Relaxed structures: Fm-3m Au(100) on Pnnm FeAs2(101)

4 cells of Au(100) on 1 of FeAs2(101), with [01-1] along [010]; the film is strained by +2.7% and +2.4% in the plane and −4.8% along its normal. The learned potential PET-MAD placed the film on the substrate, for up to three pairs of terminations. DFT then relaxed up to 6 Å on each side of the interface, with the rest of the substrate held and the rest of the film rigid, and the same atoms of each slab alone.

The interface (36 As, 24 Au and 18 Fe atoms), relaxed in r2SCAN+rVV10:
78
Lattice="5.9521 0 0 0 5.9724 0 0 0 46.08" pbc="T T F"
As 0.867 1.219 6.696
As 2.109 4.206 6.69
Fe 2.918 2.101 7.121
Fe 0.061 5.087 7.118
As 5.118 2.955 7.267
As 3.812 5.944 7.266
As 2.159 2.828 9.133
As 0.819 5.809 9.134
Fe 2.988 0.652 9.567
Fe 5.941 3.637 9.569
As 5.124 1.507 9.971
As 3.806 4.496 9.972
As 2.158 1.445 11.609
As 0.818 4.431 11.609
Fe 0 2.266 12.057
Fe 2.976 5.252 12.057
As 5.134 0.1 12.506
As 3.794 3.087 12.506
As 2.158 0.072 14.122
As 0.818 3.058 14.122
Fe 0 0.893 14.57
Fe 2.976 3.879 14.57
As 3.794 1.714 15.019
As 5.134 4.7 15.019
As 0.818 1.685 16.635
As 2.158 4.671 16.635
Fe 2.976 2.506 17.083
Fe 0 5.492 17.083
As 3.794 0.341 17.532
As 5.134 3.327 17.532
As 0.818 0.312 19.148
As 2.158 3.298 19.148
Fe 2.976 1.133 19.596
Fe 0 4.119 19.596
As 5.134 1.954 20.045
As 3.794 4.94 20.045
As 2.158 1.925 21.66
As 0.818 4.911 21.66
Fe 0 2.746 22.109
Fe 2.976 5.732 22.109
As 5.134 0.581 22.558
As 3.794 3.567 22.558
As 2.152 0.533 24.183
As 0.823 3.52 24.183
Fe 0.008 1.377 24.627
Fe 2.967 4.363 24.627
As 3.793 2.198 25.023
As 5.134 5.184 25.023
As 0.865 2.065 26.814
As 2.11 5.051 26.815
Fe 3.026 2.926 27.086
Fe 5.901 5.912 27.086
As 3.806 0.782 27.435
As 5.121 3.767 27.434
Au 0.035 1.519 29.442
Au 2.927 4.505 29.441
Au 2.908 1.625 29.592
Au 0.054 4.612 29.594
Au 1.502 0.079 31.516
Au 4.428 0.095 31.487
Au 1.458 3.064 31.515
Au 4.483 3.081 31.487
Au 2.969 1.599 33.472
Au 5.937 1.578 33.465
Au 2.973 4.564 33.465
Au 5.94 4.585 33.471
Au 1.479 0.097 35.431
Au 4.455 0.097 35.431
Au 1.479 3.083 35.431
Au 4.455 3.083 35.431
Au 2.967 1.587 37.411
Au 5.943 1.587 37.411
Au 2.967 4.573 37.411
Au 5.943 4.573 37.411
Au 1.482 0.095 39.351
Au 4.458 0.095 39.351
Au 1.482 3.081 39.351
Au 4.458 3.081 39.351

The slab of Pnnm FeAs2(101) alone (36 As and 18 Fe atoms), relaxed in r2SCAN+rVV10:
54
Lattice="5.9521 0 0 0 5.9724 0 0 0 34.56" pbc="T T F"
As 0.867 1.219 6.896
As 2.109 4.206 6.89
Fe 2.918 2.101 7.321
Fe 0.061 5.087 7.318
As 5.118 2.955 7.467
As 3.812 5.944 7.467
As 2.159 2.828 9.334
As 0.819 5.809 9.334
Fe 2.988 0.652 9.767
Fe 5.941 3.637 9.769
As 5.124 1.507 10.171
As 3.806 4.496 10.172
As 2.158 1.445 11.809
As 0.818 4.431 11.809
Fe 0 2.266 12.257
Fe 2.976 5.252 12.257
As 5.134 0.1 12.706
As 3.794 3.087 12.706
As 2.158 0.072 14.322
As 0.818 3.058 14.322
Fe 0 0.893 14.77
Fe 2.976 3.879 14.77
As 3.794 1.714 15.219
As 5.134 4.7 15.219
As 0.818 1.685 16.835
As 2.158 4.671 16.835
Fe 2.976 2.506 17.283
Fe 0 5.492 17.283
As 3.794 0.341 17.732
As 5.134 3.327 17.732
As 0.818 0.312 19.348
As 2.158 3.298 19.348
Fe 2.976 1.133 19.796
Fe 0 4.119 19.796
As 5.134 1.954 20.245
As 3.794 4.94 20.245
As 2.158 1.925 21.861
As 0.818 4.911 21.861
Fe 0 2.746 22.309
Fe 2.976 5.732 22.309
As 5.134 0.581 22.758
As 3.794 3.567 22.758
As 2.151 0.531 24.386
As 0.826 3.517 24.386
Fe 0.015 1.383 24.821
Fe 2.962 4.369 24.822
As 3.805 2.182 25.237
As 5.123 5.168 25.237
As 0.835 2.073 27.023
As 2.142 5.06 27.023
Fe 3.051 2.928 27.24
Fe 5.877 5.914 27.24
As 3.834 0.819 27.695
As 5.094 3.805 27.694

The strained slab of Fm-3m Au(100) alone (24 Au atoms), relaxed in r2SCAN+rVV10:
24
Lattice="5.9521 0 0 0 5.9724 0 0 0 23.04" pbc="T T F"
Au 2.968 1.63 6.614
Au 5.947 1.636 6.614
Au 2.965 4.618 6.614
Au 5.949 4.612 6.614
Au 4.454 0.134 8.55
Au 1.475 0.137 8.556
Au 1.478 3.121 8.56
Au 4.451 3.123 8.554
Au 2.963 1.629 10.534
Au 5.935 1.63 10.534
Au 2.962 4.617 10.534
Au 5.937 4.617 10.535
Au 1.472 0.136 12.506
Au 4.448 0.136 12.506
Au 1.472 3.122 12.506
Au 4.448 3.122 12.506
Au 2.96 1.625 14.486
Au 5.936 1.625 14.486
Au 2.96 4.612 14.486
Au 5.936 4.612 14.486
Au 1.476 0.134 16.426
Au 4.452 0.134 16.426
Au 1.476 3.12 16.426
Au 4.452 3.12 16.426
